Relaxed structures from a DFT study of interstitial H near the interface of pseudomorphic Al0.25Ga0.75N on GaN(0001)

They can include metastable forms and reference structures, such as a clean host or a free molecule. Learned potentials proposed many of the starting structures, and made any amorphous part.

A periodic cell (Al20Ga140HN160, charge -1), relaxed in HSE06:
321
Lattice="12.7344 0 0 0 11.0283 0 0 0 25.7721" pbc="T T T"
N 0.005 1.839 0.708
N 3.188 1.837 0.665
N 6.37 1.839 0.708
N 9.555 1.837 0.662
N 1.594 4.594 0.708
N 4.781 4.594 0.708
N 7.961 4.593 0.707
N 11.149 4.593 0.707
N 0.005 7.352 0.663
N 3.188 7.354 0.708
N 6.371 7.352 0.663
N 9.555 7.354 0.707
N 1.598 10.107 0.709
N 4.777 10.107 0.709
N 7.965 10.107 0.707
N 11.145 10.107 0.707
Ga 1.601 0.92 1.335
Ga 4.774 0.92 1.335
Ga 7.968 0.921 1.332
Ga 11.142 0.921 1.332
Ga 0.004 3.675 1.346
Ga 3.188 3.669 1.334
Ga 6.37 3.675 1.346
Ga 9.555 3.67 1.331
Ga 1.591 6.436 1.334
Ga 4.784 6.436 1.334
Ga 7.958 6.436 1.332
Ga 11.152 6.436 1.332
Ga 0.004 9.184 1.334
Ga 3.187 9.189 1.35
Ga 6.371 9.184 1.334
Ga 9.555 9.191 1.346
N 1.598 0.918 3.289
N 4.776 0.918 3.289
N 7.964 0.92 3.284
N 11.145 0.92 3.284
N 0.005 3.675 3.294
N 3.187 3.672 3.287
N 6.369 3.675 3.294
N 9.555 3.673 3.284
N 1.595 6.434 3.287
N 4.78 6.434 3.287
N 7.96 6.435 3.285
N 11.149 6.435 3.285
N 0.005 9.188 3.287
N 3.187 9.189 3.3
N 6.37 9.188 3.287
N 9.555 9.192 3.295
Ga 0.004 1.834 3.928
Ga 3.188 1.837 3.935
Ga 6.371 1.834 3.928
Ga 9.555 1.836 3.93
Ga 1.598 4.596 3.928
Ga 4.777 4.596 3.928
Ga 7.963 4.595 3.925
Ga 11.146 4.595 3.925
Ga 3.188 7.35 3.935
Ga 0.005 7.352 3.932
Ga 6.37 7.352 3.932
Ga 9.555 7.352 3.926
Ga 1.595 10.108 3.934
Ga 4.78 10.108 3.934
Ga 7.96 10.111 3.929
Ga 11.149 10.111 3.929
N 0.005 1.832 5.878
N 3.188 1.836 5.886
N 6.37 1.832 5.878
N 9.555 1.835 5.877
N 1.6 4.598 5.878
N 4.775 4.598 5.878
N 7.96 4.594 5.873
N 11.149 4.594 5.873
N 3.187 7.35 5.888
N 0.006 7.353 5.88
N 6.368 7.353 5.88
N 9.555 7.356 5.874
N 1.595 10.106 5.887
N 4.779 10.106 5.887
N 7.958 10.113 5.879
N 11.151 10.113 5.879
Ga 1.595 0.915 6.528
Ga 4.78 0.915 6.528
Ga 7.964 0.922 6.529
Ga 11.145 0.921 6.529
Ga 0.009 3.672 6.513
Ga 3.187 3.676 6.526
Ga 6.365 3.672 6.513
Ga 9.554 3.675 6.515
Ga 1.593 6.433 6.532
Ga 4.781 6.433 6.532
Ga 7.962 6.434 6.516
Ga 11.147 6.434 6.516
Ga 0.002 9.188 6.532
Ga 3.187 9.187 6.531
Ga 6.373 9.188 6.532
Ga 9.555 9.198 6.515
N 1.596 0.911 8.479
N 4.778 0.911 8.479
N 7.965 0.928 8.48
N 11.144 0.928 8.48
N 0.02 3.666 8.454
N 3.187 3.672 8.476
N 6.354 3.666 8.454
N 9.554 3.679 8.455
N 1.591 6.433 8.484
N 4.783 6.433 8.484
N 7.964 6.433 8.457
N 11.145 6.434 8.457
N -0.001 9.186 8.484
N 3.187 9.185 8.485
N 6.375 9.186 8.484
N 9.554 9.213 8.456
Ga 0.006 1.837 9.119
Ga 3.187 1.833 9.118
Ga 6.369 1.837 9.119
Ga 9.554 1.859 9.14
Ga 1.596 4.593 9.119
Ga 4.778 4.593 9.119
Ga 7.951 4.589 9.091
Ga 11.157 4.589 9.091
Ga 3.187 7.345 9.128
Ga 6.387 7.343 9.142
Ga 12.721 7.343 9.141
Ga 9.554 7.369 9.092
Ga 1.591 10.101 9.125
Ga 4.783 10.101 9.125
Ga 7.964 10.118 9.122
Ga 11.145 10.118 9.122
N 7.893 4.556 11.005
N 11.215 4.556 11.005
N 9.554 7.436 11.006
N 0.018 1.824 11.073
N 3.187 1.829 11.072
N 6.356 1.824 11.073
N 9.554 1.883 11.088
N 1.612 4.594 11.073
N 4.762 4.594 11.073
N 3.187 7.34 11.082
N 6.404 7.333 11.089
N 12.704 7.333 11.089
N 1.591 10.096 11.08
N 4.783 10.096 11.08
N 7.954 10.137 11.076
N 11.155 10.137 11.076
Ga 1.597 0.906 11.713
Ga 4.777 0.906 11.713
Ga 7.973 0.947 11.714
Ga 11.135 0.947 11.714
Ga 0.02 3.667 11.688
Ga 3.187 3.671 11.714
Ga 6.354 3.667 11.688
Ga 9.554 3.8 11.749
Ga 1.573 6.434 11.713
Ga 4.801 6.434 11.713
Ga 8.068 6.374 11.749
Ga 11.041 6.374 11.749
Ga 3.187 9.178 11.704
Ga 6.386 9.17 11.713
Ga 9.554 9.217 11.688
Ga 12.723 9.17 11.713
H 9.555 5.516 12.398
N 0.001 3.677 13.647
N 6.373 3.677 13.647
N 9.554 9.185 13.648
N 1.627 0.939 13.678
N 4.747 0.939 13.678
N 7.989 0.927 13.682
N 11.12 0.927 13.682
N 3.187 3.641 13.678
N 9.554 3.593 13.736
N 1.572 6.451 13.681
N 4.802 6.451 13.681
N 7.891 6.473 13.736
N 11.217 6.474 13.736
N 0.012 9.16 13.681
N 3.187 9.191 13.656
N 6.362 9.16 13.681
Ga -0.001 1.843 14.286
Al 3.187 1.84 14.274
Ga 6.375 1.843 14.286
Al 9.554 1.814 14.293
Ga 1.589 4.595 14.286
Ga 4.785 4.595 14.286
Ga 7.973 4.6 14.289
Ga 11.136 4.6 14.289
Ga 9.554 7.34 14.289
Al 0.023 7.362 14.293
Ga 3.187 7.352 14.289
Al 6.351 7.362 14.293
Ga 1.598 10.113 14.289
Ga 4.776 10.113 14.289
Ga 7.963 10.1 14.286
Ga 11.145 10.099 14.286
N 3.187 1.839 16.174
N 9.554 1.822 16.194
N 0.017 7.359 16.193
N 6.358 7.359 16.194
N 0.004 1.872 16.251
N 6.37 1.873 16.251
N 1.565 4.577 16.251
N 4.809 4.577 16.251
N 7.93 4.575 16.259
N 11.179 4.575 16.259
N 3.187 7.388 16.253
N 9.554 7.388 16.259
N 1.628 10.095 16.252
N 4.746 10.095 16.252
N 7.991 10.088 16.252
N 11.118 10.087 16.252
Ga 1.603 0.925 16.847
Ga 4.771 0.925 16.847
Al 0.003 3.676 16.845
Ga 3.187 3.669 16.846
Al 6.372 3.676 16.845
Ga 9.554 3.663 16.842
Ga 7.952 6.438 16.842
Ga 11.156 6.438 16.842
Al 3.187 9.191 16.845
Al 9.554 9.188 16.845
Ga 7.967 0.917 16.852
Ga 11.142 0.917 16.852
Ga 1.592 6.436 16.853
Ga 4.782 6.436 16.853
Ga 0.006 9.185 16.853
Ga 6.368 9.185 16.853
N 0.005 3.675 18.742
N 6.369 3.675 18.742
N 3.187 9.19 18.742
N 9.554 9.191 18.743
N 1.629 0.938 18.809
N 4.745 0.938 18.809
N 7.993 0.936 18.814
N 11.116 0.936 18.814
N 3.187 3.638 18.809
N 9.554 3.637 18.809
N 1.565 6.45 18.815
N 4.809 6.45 18.815
N 7.929 6.452 18.81
N 11.18 6.452 18.81
N 0.005 9.154 18.815
N 6.369 9.154 18.815
Ga 0.004 1.845 19.409
Al 3.187 1.838 19.407
Ga 6.37 1.845 19.409
Al 9.555 1.837 19.406
Ga 1.589 4.59 19.409
Ga 4.785 4.59 19.409
Ga 7.957 4.591 19.404
Ga 11.152 4.591 19.404
Al 0.004 7.351 19.407
Ga 3.187 7.36 19.411
Al 6.371 7.351 19.407
Ga 9.554 7.358 19.404
Ga 1.603 10.106 19.409
Ga 4.771 10.106 19.41
Ga 7.969 10.105 19.411
Ga 11.14 10.104 19.411
N 3.188 1.838 21.3
N 9.555 1.837 21.299
N 0.004 7.352 21.3
N 6.371 7.352 21.3
N 0.004 1.875 21.37
N 6.37 1.875 21.37
N 1.564 4.575 21.37
N 4.811 4.575 21.37
N 7.93 4.575 21.368
N 11.179 4.576 21.367
N 3.187 7.39 21.372
N 9.555 7.389 21.368
N 1.629 10.091 21.37
N 4.746 10.091 21.37
N 7.995 10.09 21.372
N 11.114 10.089 21.372
Ga 1.603 0.923 21.97
Ga 4.771 0.923 21.97
Ga 7.97 0.923 21.969
Ga 11.139 0.923 21.969
Al 0.003 3.676 21.97
Ga 3.187 3.667 21.97
Al 6.371 3.676 21.97
Ga 9.555 3.667 21.966
Ga 1.588 6.437 21.969
Ga 4.787 6.437 21.969
Ga 7.956 6.437 21.967
Ga 11.153 6.437 21.967
Ga 0.004 9.181 21.969
Al 3.187 9.19 21.972
Ga 6.37 9.181 21.969
Al 9.554 9.189 21.971
N 1.63 0.938 23.928
N 4.745 0.938 23.928
N 7.997 0.939 23.927
N 11.112 0.938 23.927
N 3.187 3.635 23.928
N 9.555 3.636 23.925
N 0.004 3.676 23.864
N 6.371 3.676 23.864
N 1.561 6.452 23.927
N 4.813 6.452 23.927
N 7.928 6.452 23.926
N 11.181 6.452 23.926
N 0.004 9.15 23.927
N 3.187 9.19 23.866
N 6.37 9.15 23.927
N 9.555 9.189 23.864
Ga 0.004 1.843 24.528
Al 3.188 1.837 24.539
Ga 6.371 1.843 24.528
Al 9.555 1.838 24.536
Ga 1.591 4.592 24.528
Ga 4.784 4.592 24.528
Ga 7.959 4.592 24.527
Ga 11.151 4.592 24.527
Al 0.004 7.352 24.537
Ga 3.188 7.357 24.529
Al 6.371 7.352 24.537
Ga 9.555 7.356 24.527
Ga 1.6 10.106 24.529
Ga 4.775 10.106 24.529
Ga 7.967 10.106 24.527
Ga 11.142 10.106 24.528

A periodic cell (Al40Ga280HN320, charge +1), relaxed in HSE06:
641
Lattice="12.7344 11.0283 0 -12.7344 11.0283 0 0 0 25.7721" pbc="T T T"
N -0.001 1.841 0.719
N -4.779 4.594 0.715
N -1.59 4.594 0.719
N 1.588 4.594 0.719
N 4.776 4.594 0.715
N -6.37 7.353 0.668
N -3.185 7.355 0.715
N -0.001 7.352 0.673
N 3.182 7.355 0.715
N 6.367 7.353 0.668
N -11.142 10.108 0.715
N -7.962 10.108 0.712
N -4.775 10.109 0.712
N -1.595 10.11 0.712
N 1.593 10.11 0.712
N 4.773 10.109 0.712
N 7.959 10.107 0.712
N 11.139 10.108 0.715
N -9.552 12.866 0.673
N -6.367 12.869 0.712
N -3.185 12.867 0.667
N -0.001 12.869 0.711
N 3.182 12.867 0.667
N 6.365 12.869 0.712
N 9.55 12.866 0.673
N -4.778 15.623 0.712
N -1.591 15.622 0.711
N 1.589 15.622 0.711
N 4.775 15.623 0.712
N -3.184 18.382 0.712
N -0.001 18.379 0.667
N 3.182 18.382 0.712
Ga -3.185 3.672 1.336
Ga 3.183 3.672 1.336
Ga -4.783 6.437 1.332
Ga -1.589 6.436 1.336
Ga 1.587 6.436 1.336
Ga 4.781 6.437 1.332
Ga -9.551 9.189 1.346
Ga -6.368 9.185 1.333
Ga -3.185 9.193 1.346
Ga -0.001 9.188 1.332
Ga 3.183 9.193 1.346
Ga 6.366 9.185 1.333
Ga 9.548 9.189 1.346
Ga -11.139 11.949 1.336
Ga -7.963 11.949 1.332
Ga 7.96 11.949 1.332
Ga 11.137 11.949 1.336
Ga -4.771 11.951 1.333
Ga -1.598 11.952 1.333
Ga 1.595 11.952 1.333
Ga 4.768 11.95 1.333
Ga -6.366 14.704 1.345
Ga -3.184 14.699 1.333
Ga -0.001 14.705 1.346
Ga 3.182 14.699 1.333
Ga 6.364 14.704 1.346
Ga -4.781 17.464 1.333
Ga -1.588 17.463 1.333
Ga 1.586 17.463 1.333
Ga 4.778 17.464 1.333
Ga -0.001 20.21 1.332
Ga -0.001 3.676 1.352
N -3.184 3.676 3.298
N -0.001 3.676 3.311
N 3.182 3.676 3.298
N -4.781 6.436 3.29
N -1.593 6.433 3.298
N 1.59 6.433 3.298
N 4.778 6.436 3.29
N -9.55 9.189 3.299
N -6.368 9.188 3.292
N -3.185 9.193 3.299
N -0.001 9.192 3.29
N 3.182 9.193 3.299
N 6.365 9.188 3.292
N 9.548 9.189 3.299
N -11.144 11.948 3.298
N -7.959 11.947 3.29
N -4.774 11.949 3.292
N -1.595 11.95 3.292
N 1.592 11.95 3.292
N 4.771 11.949 3.292
N 7.957 11.947 3.29
N 11.141 11.948 3.298
N -6.366 14.704 3.299
N -3.184 14.702 3.292
N -0.001 14.705 3.3
N 3.182 14.702 3.292
N 6.364 14.704 3.299
N -4.778 17.462 3.292
N -1.591 17.462 3.292
N 1.589 17.462 3.292
N 4.776 17.462 3.292
N -0.001 20.213 3.29
Ga -0.001 1.837 3.931
Ga -4.782 4.598 3.921
Ga -1.594 4.596 3.931
Ga 1.592 4.596 3.931
Ga 4.779 4.599 3.921
Ga -6.371 7.353 3.93
Ga -3.19 7.355 3.921
Ga -0.001 7.359 3.921
Ga 3.188 7.355 3.921
Ga 6.368 7.353 3.929
Ga -11.144 10.103 3.921
Ga -7.958 10.108 3.925
Ga -4.778 10.111 3.926
Ga -1.593 10.113 3.926
Ga 1.59 10.113 3.926
Ga 4.776 10.111 3.926
Ga 7.956 10.108 3.925
Ga 11.142 10.103 3.921
Ga -9.547 12.864 3.921
Ga -6.366 12.865 3.925
Ga -3.184 12.867 3.93
Ga -0.001 12.867 3.927
Ga 3.182 12.867 3.93
Ga 6.364 12.865 3.925
Ga 9.545 12.864 3.921
Ga -4.773 15.624 3.926
Ga -1.593 15.623 3.927
Ga 1.591 15.623 3.927
Ga 4.771 15.624 3.926
Ga -3.184 18.377 3.926
Ga -0.001 18.377 3.93
Ga 3.182 18.377 3.926
N -0.001 1.84 5.906
N -4.784 4.599 5.879
N -1.592 4.595 5.906
N 1.589 4.595 5.906
N 4.781 4.599 5.879
N -6.37 7.353 5.887
N -3.192 7.357 5.879
N -0.001 7.361 5.877
N 3.189 7.357 5.879
N 6.368 7.353 5.886
N -11.143 10.101 5.879
N -7.96 10.108 5.884
N -4.779 10.112 5.884
N -1.594 10.112 5.884
N 1.591 10.112 5.884
N 4.776 10.112 5.884
N 7.957 10.108 5.884
N 11.141 10.101 5.879
N -9.545 12.862 5.877
N -6.367 12.867 5.884
N -3.184 12.867 5.887
N -0.001 12.867 5.885
N 3.182 12.867 5.887
N 6.365 12.867 5.884
N 9.543 12.862 5.877
N -4.774 15.624 5.884
N -1.593 15.623 5.885
N 1.59 15.623 5.885
N 4.771 15.624 5.884
N -3.184 18.377 5.884
N -0.001 18.378 5.887
N 3.182 18.377 5.884
Ga -3.204 3.67 6.496
Ga -0.001 3.676 6.526
Ga 3.201 3.67 6.496
Ga -4.78 6.435 6.517
Ga 4.778 6.435 6.517
Ga -1.597 6.453 6.496
Ga 1.594 6.453 6.496
Ga -9.549 9.185 6.517
Ga -6.368 9.19 6.519
Ga -3.187 9.197 6.517
Ga -0.001 9.2 6.517
Ga 3.185 9.197 6.517
Ga 6.365 9.19 6.519
Ga 9.547 9.185 6.517
Ga -11.129 11.934 6.496
Ga -7.953 11.943 6.517
Ga -4.775 11.949 6.519
Ga 4.773 11.949 6.519
Ga 7.95 11.943 6.517
Ga 11.126 11.934 6.496
Ga -1.592 11.95 6.52
Ga 1.59 11.95 6.52
Ga -6.362 14.704 6.516
Ga -3.183 14.705 6.52
Ga -0.001 14.705 6.52
Ga 3.18 14.705 6.52
Ga 6.36 14.704 6.517
Ga -4.775 17.46 6.519
Ga -1.593 17.459 6.52
Ga 1.591 17.459 6.52
Ga 4.773 17.46 6.519
Ga -0.001 20.213 6.517
N -3.215 3.666 8.453
N 3.212 3.666 8.453
N -4.777 6.434 8.476
N 4.774 6.434 8.476
N -1.599 6.465 8.453
N 1.597 6.465 8.453
N -9.547 9.184 8.477
N -6.367 9.19 8.477
N -3.187 9.199 8.477
N -0.001 9.196 8.475
N 3.184 9.199 8.477
N 6.364 9.19 8.477
N 9.544 9.184 8.477
N -11.12 11.926 8.453
N -7.956 11.945 8.475
N -4.776 11.949 8.477
N -1.592 11.949 8.477
N 1.59 11.949 8.477
N 4.773 11.949 8.477
N 7.953 11.945 8.475
N 11.118 11.926 8.453
N -6.361 14.703 8.477
N -3.182 14.705 8.477
N -0.001 14.705 8.479
N 3.18 14.705 8.477
N 6.358 14.703 8.478
N -4.778 17.459 8.477
N -1.593 17.461 8.477
N 1.591 17.461 8.477
N 4.775 17.459 8.477
N -0.001 20.218 8.476
N -0.001 3.676 8.573
Ga -0.001 1.737 9.024
Ga -1.68 4.646 9.024
Ga 1.678 4.646 9.023
Ga -4.797 4.598 9.112
Ga 4.795 4.598 9.112
Ga -6.372 7.353 9.111
Ga -3.197 7.369 9.112
Ga -0.001 7.365 9.105
Ga 3.195 7.369 9.112
Ga 6.369 7.353 9.111
Ga -11.136 10.09 9.112
Ga -7.956 10.107 9.113
Ga -4.78 10.115 9.114
Ga -1.593 10.116 9.113
Ga 1.59 10.116 9.113
Ga 4.778 10.115 9.114
Ga 7.954 10.107 9.113
Ga 11.134 10.09 9.112
Ga -9.541 12.86 9.105
Ga -6.364 12.865 9.113
Ga -3.183 12.868 9.112
Ga -0.001 12.867 9.114
Ga 3.181 12.868 9.112
Ga 6.362 12.865 9.113
Ga 9.539 12.86 9.105
Ga -4.769 15.623 9.114
Ga -1.593 15.623 9.114
Ga 1.59 15.623 9.114
Ga 4.767 15.623 9.114
Ga -3.186 18.373 9.114
Ga -0.001 18.375 9.111
Ga 3.184 18.373 9.114
N -0.001 1.796 11.014
Ga -0.001 3.676 10.96
N -1.629 4.616 11.015
N 1.627 4.616 11.015
N -4.772 4.596 11.07
N 4.77 4.596 11.071
N -3.183 7.349 11.07
N -0.001 7.348 11.061
N 3.181 7.349 11.07
N -6.368 7.352 11.066
N 6.366 7.352 11.066
N -11.146 10.113 11.07
N -7.959 10.111 11.071
N -4.78 10.111 11.071
N -1.59 10.11 11.071
N 1.588 10.11 11.071
N 4.777 10.111 11.071
N 7.956 10.111 11.071
N 11.144 10.113 11.07
N -9.556 12.869 11.061
N -6.37 12.864 11.071
N -3.185 12.866 11.066
N -0.001 12.863 11.072
N 3.183 12.866 11.066
N 6.368 12.864 11.071
N 9.554 12.869 11.061
N -4.774 15.625 11.072
N -1.595 15.625 11.072
N 1.593 15.625 11.072
N 4.772 15.625 11.072
N -3.185 18.378 11.072
N -0.001 18.381 11.066
N 3.182 18.378 11.072
Ga -3.193 3.668 11.711
Ga 3.19 3.668 11.711
Ga -4.781 6.436 11.711
Ga -1.59 6.444 11.711
Ga 1.587 6.444 11.711
Ga 4.778 6.436 11.711
Ga -9.55 9.187 11.7
Ga -6.368 9.188 11.711
Ga -3.186 9.194 11.699
Ga -0.001 9.192 11.711
Ga 3.183 9.194 11.699
Ga 6.366 9.188 11.711
Ga 9.548 9.187 11.7
Ga -11.133 11.945 11.711
Ga -7.959 11.947 11.711
Ga -4.774 11.949 11.711
Ga -1.595 11.95 11.711
Ga 1.592 11.95 11.711
Ga 4.772 11.949 11.711
Ga 7.956 11.947 11.711
Ga 11.13 11.945 11.711
Ga -6.365 14.704 11.7
Ga -3.184 14.702 11.711
Ga -0.001 14.704 11.7
Ga 3.181 14.702 11.711
Ga 6.362 14.704 11.7
Ga -4.778 17.462 11.711
Ga -1.591 17.461 11.711
Ga 1.588 17.461 11.711
Ga 4.776 17.462 11.711
Ga -0.001 20.214 11.711
H -0.002 3.675 12.893
N -9.551 9.19 13.647
N -3.185 9.191 13.647
N 3.182 9.191 13.647
N 9.549 9.19 13.647
N -6.368 14.704 13.646
N -0.001 14.704 13.647
N 6.366 14.704 13.647
N -3.18 3.645 13.671
N 3.178 3.645 13.671
N -1.564 6.445 13.67
N 1.561 6.445 13.671
N -4.806 6.451 13.671
N 4.803 6.451 13.671
N -0.001 9.15 13.671
N -6.369 9.157 13.671
N 6.366 9.157 13.671
N -11.119 11.967 13.671
N -7.995 11.967 13.671
N -4.748 11.965 13.671
N -1.623 11.963 13.671
N 1.621 11.963 13.671
N 4.746 11.965 13.671
N 7.993 11.968 13.671
N 11.117 11.967 13.671
N -3.185 14.669 13.671
N 3.182 14.669 13.671
N -4.807 17.479 13.671
N -1.563 17.479 13.671
N 1.561 17.479 13.671
N 4.805 17.479 13.671
N -0.001 20.185 13.671
N -0.001 3.676 13.896
Ga -4.787 4.596 14.293
Ga 4.785 4.596 14.293
Al -6.37 7.353 14.276
Ga -3.19 7.362 14.293
Al -0.001 7.352 14.283
Ga 3.188 7.362 14.293
Al 6.368 7.354 14.276
Ga -11.139 10.1 14.293
Ga -7.961 10.109 14.291
Ga -4.776 10.11 14.29
Ga -1.594 10.109 14.29
Ga 1.592 10.109 14.291
Ga 4.774 10.11 14.29
Ga 7.959 10.109 14.291
Ga 11.136 10.1 14.292
Al -9.552 12.867 14.283
Ga -6.368 12.868 14.291
Al -3.185 12.866 14.275
Ga -0.001 12.869 14.289
Al 3.182 12.866 14.275
Ga 6.366 12.868 14.291
Al 9.55 12.867 14.283
Ga -4.776 15.622 14.29
Ga -1.591 15.622 14.289
Ga 1.589 15.622 14.289
Ga 4.773 15.622 14.29
Ga -3.185 18.38 14.29
Al -0.001 18.378 14.276
Ga 3.183 18.38 14.29
Ga -0.001 1.776 14.355
Ga -1.646 4.626 14.355
Ga 1.644 4.626 14.355
N -4.807 4.577 16.247
N 4.804 4.577 16.247
N -0.001 7.349 16.176
N -6.368 7.352 16.17
N -3.184 7.388 16.247
N 3.182 7.388 16.247
N 6.365 7.352 16.17
N -11.113 10.092 16.247
N -7.991 10.092 16.245
N -4.747 10.092 16.245
N -1.623 10.091 16.245
N 1.621 10.091 16.245
N 4.744 10.092 16.245
N 7.988 10.092 16.246
N 11.11 10.092 16.247
N -9.555 12.868 16.176
N -6.369 12.901 16.245
N -3.185 12.866 16.169
N -0.001 12.901 16.245
N 3.183 12.866 16.169
N 6.367 12.901 16.245
N 9.553 12.868 16.176
N -4.807 15.606 16.245
N -1.563 15.606 16.244
N 1.56 15.606 16.244
N 4.805 15.606 16.245
N -3.185 18.415 16.245
N -0.001 18.382 16.17
N 3.183 18.415 16.245
N -0.001 1.862 16.286
N -1.572 4.583 16.286
N 1.57 4.583 16.285
Al -9.551 9.188 16.848
Al -3.185 9.193 16.848
Al 3.183 9.193 16.848
Al 9.548 9.188 16.848
Al -6.366 14.704 16.849
Ga -3.184 14.696 16.85
Al -0.001 14.704 16.845
Al 6.364 14.704 16.848
Ga -3.195 3.665 16.874
Al -0.001 3.676 16.872
Ga 3.193 3.665 16.874
Ga -4.785 6.438 16.854
Ga -1.588 6.448 16.874
Ga 1.586 6.448 16.874
Ga 4.782 6.438 16.854
Ga -6.368 9.182 16.852
Ga -0.001 9.184 16.854
Ga 6.366 9.182 16.852
Ga -11.128 11.944 16.874
Ga 11.126 11.944 16.874
Ga -7.966 11.951 16.854
Ga -4.769 11.952 16.851
Ga -1.6 11.952 16.85
Ga 1.598 11.952 16.85
Ga 4.766 11.952 16.851
Ga 7.963 11.951 16.854
Ga 3.182 14.696 16.85
Ga -4.784 17.465 16.851
Ga -1.586 17.465 16.851
Ga 1.583 17.465 16.851
Ga 4.781 17.465 16.851
Ga -0.001 20.209 16.854
N -9.552 9.19 18.739
N -3.185 9.191 18.739
N 3.183 9.191 18.739
N 9.55 9.19 18.739
N -6.368 14.705 18.739
N -0.001 14.704 18.737
N 6.366 14.705 18.739
N -3.188 3.637 18.822
N 3.185 3.637 18.822
N -0.001 3.676 18.756
N -4.808 6.452 18.809
N -1.561 6.456 18.822
N 1.558 6.455 18.822
N 4.806 6.452 18.809
N -6.369 9.153 18.807
N -0.001 9.153 18.809
N 6.366 9.153 18.807
N -11.108 11.964 18.822
N -7.993 11.966 18.809
N -4.744 11.966 18.806
N -1.626 11.966 18.806
N 1.623 11.966 18.806
N 4.742 11.966 18.806
N 7.99 11.966 18.809
N 11.106 11.964 18.822
N -3.185 14.667 18.806
N 3.182 14.667 18.806
N -4.809 17.48 18.806
N -1.561 17.48 18.806
N 1.558 17.48 18.806
N 4.807 17.48 18.806
N -0.001 20.182 18.809
Ga -0.001 1.843 19.425
Ga -4.787 4.593 19.42
Ga -1.588 4.593 19.425
Ga 1.586 4.593 19.425
Ga 4.785 4.593 19.42
Al -6.369 7.352 19.412
Ga -3.188 7.363 19.42
Al -0.001 7.356 19.423
Ga 3.186 7.363 19.42
Al 6.367 7.353 19.412
Ga -11.136 10.101 19.42
Ga -7.967 10.105 19.414
Ga -4.77 10.106 19.413
Ga -1.6 10.107 19.414
Ga 1.598 10.107 19.414
Ga 4.768 10.106 19.413
Ga 7.964 10.105 19.414
Ga 11.134 10.101 19.42
Al -9.548 12.864 19.423
Ga -6.367 12.874 19.414
Al -3.185 12.867 19.41
Ga -0.001 12.875 19.411
Al 3.182 12.867 19.41
Ga 6.365 12.874 19.414
Al 9.546 12.865 19.423
Ga -4.782 15.619 19.412
Ga -1.586 15.619 19.411
Ga 1.584 15.619 19.411
Ga 4.78 15.619 19.413
Ga -3.185 18.387 19.413
Al -0.001 18.38 19.411
Ga 3.182 18.387 19.413
N -6.368 7.352 21.301
N -0.001 7.353 21.309
N 6.366 7.352 21.301
N -9.551 12.866 21.309
N -3.185 12.866 21.299
N 3.182 12.866 21.299
N 9.549 12.866 21.309
N -0.001 18.38 21.3
N -0.001 1.875 21.379
N -4.81 4.577 21.375
N -1.561 4.577 21.379
N 1.559 4.577 21.379
N 4.807 4.577 21.375
N -3.186 7.39 21.375
N 3.184 7.39 21.375
N -11.112 10.089 21.375
N -7.993 10.091 21.371
N -4.744 10.091 21.37
N -1.625 10.091 21.371
N 1.623 10.091 21.371
N 4.742 10.091 21.37
N 7.99 10.091 21.371
N 11.109 10.089 21.375
N -6.368 12.904 21.371
N -0.001 12.904 21.368
N 6.366 12.904 21.371
N -4.809 15.605 21.369
N -1.561 15.605 21.368
N 1.558 15.605 21.368
N 4.806 15.605 21.369
N -3.185 18.418 21.369
N 3.182 18.418 21.369
Ga -3.186 3.668 21.98
Al -0.001 3.676 21.982
Ga 3.184 3.668 21.98
Ga -4.786 6.439 21.977
Ga -1.586 6.439 21.98
Ga 1.584 6.439 21.98
Ga 4.783 6.438 21.977
Al -9.551 9.189 21.977
Ga -6.368 9.182 21.974
Al -3.185 9.192 21.977
Ga -0.001 9.184 21.977
Al 3.183 9.192 21.977
Ga 6.366 9.182 21.974
Al 9.549 9.189 21.977
Ga -11.136 11.95 21.98
Ga -7.966 11.951 21.977
Ga -4.768 11.952 21.973
Ga -1.6 11.953 21.973
Ga 1.598 11.953 21.973
Ga 4.766 11.952 21.973
Ga 7.964 11.951 21.977
Ga 11.133 11.95 21.98
Al -6.367 14.704 21.977
Ga -3.184 14.696 21.972
Al -0.001 14.705 21.973
Ga 3.182 14.696 21.972
Al 6.365 14.704 21.976
Ga -4.784 17.466 21.973
Ga -1.586 17.465 21.973
Ga 1.583 17.465 21.973
Ga 4.781 17.465 21.973
Ga -0.001 20.208 21.977
N -3.185 3.637 23.936
N 3.183 3.637 23.936
N -0.001 3.676 23.875
N -4.811 6.453 23.933
N -1.559 6.453 23.936
N 1.557 6.453 23.936
N 4.809 6.453 23.933
N -9.552 9.19 23.869
N -6.368 9.151 23.93
N -3.185 9.191 23.869
N -0.001 9.151 23.933
N 3.182 9.191 23.869
N 6.366 9.151 23.93
N 9.549 9.19 23.869
N -11.11 11.967 23.936
N -7.994 11.967 23.933
N -4.742 11.967 23.929
N -1.627 11.968 23.929
N 1.625 11.968 23.929
N 4.739 11.967 23.929
N 7.992 11.967 23.933
N 11.107 11.967 23.936
N -6.368 14.704 23.869
N -3.185 14.665 23.929
N -0.001 14.705 23.866
N 3.182 14.665 23.929
N 6.366 14.704 23.869
N -4.811 17.481 23.929
N -1.559 17.481 23.929
N 1.556 17.481 23.929
N 4.808 17.481 23.929
N -0.001 20.178 23.933
Ga -0.001 1.843 24.536
Ga -4.782 4.593 24.533
Ga -1.589 4.593 24.536
Ga 1.587 4.593 24.536
Ga 4.78 4.593 24.533
Al -6.369 7.353 24.54
Ga -3.185 7.359 24.533
Al -0.001 7.353 24.544
Ga 3.183 7.358 24.533
Al 6.367 7.353 24.54
Ga -11.139 10.106 24.533
Ga -7.964 10.106 24.531
Ga -4.773 10.107 24.531
Ga -1.598 10.109 24.531
Ga 1.595 10.109 24.531
Ga 4.77 10.107 24.531
Ga 7.962 10.106 24.531
Ga 11.137 10.106 24.533
Al -9.551 12.866 24.544
Ga -6.367 12.871 24.531
Al -3.184 12.867 24.54
Ga -0.001 12.872 24.53
Al 3.182 12.867 24.54
Ga 6.365 12.871 24.531
Al 9.549 12.866 24.544
Ga -4.78 15.621 24.53
Ga -1.588 15.621 24.53
Ga 1.586 15.621 24.53
Ga 4.777 15.621 24.53
Ga -3.184 18.385 24.53
Al -0.001 18.379 24.54
Ga 3.182 18.384 24.53
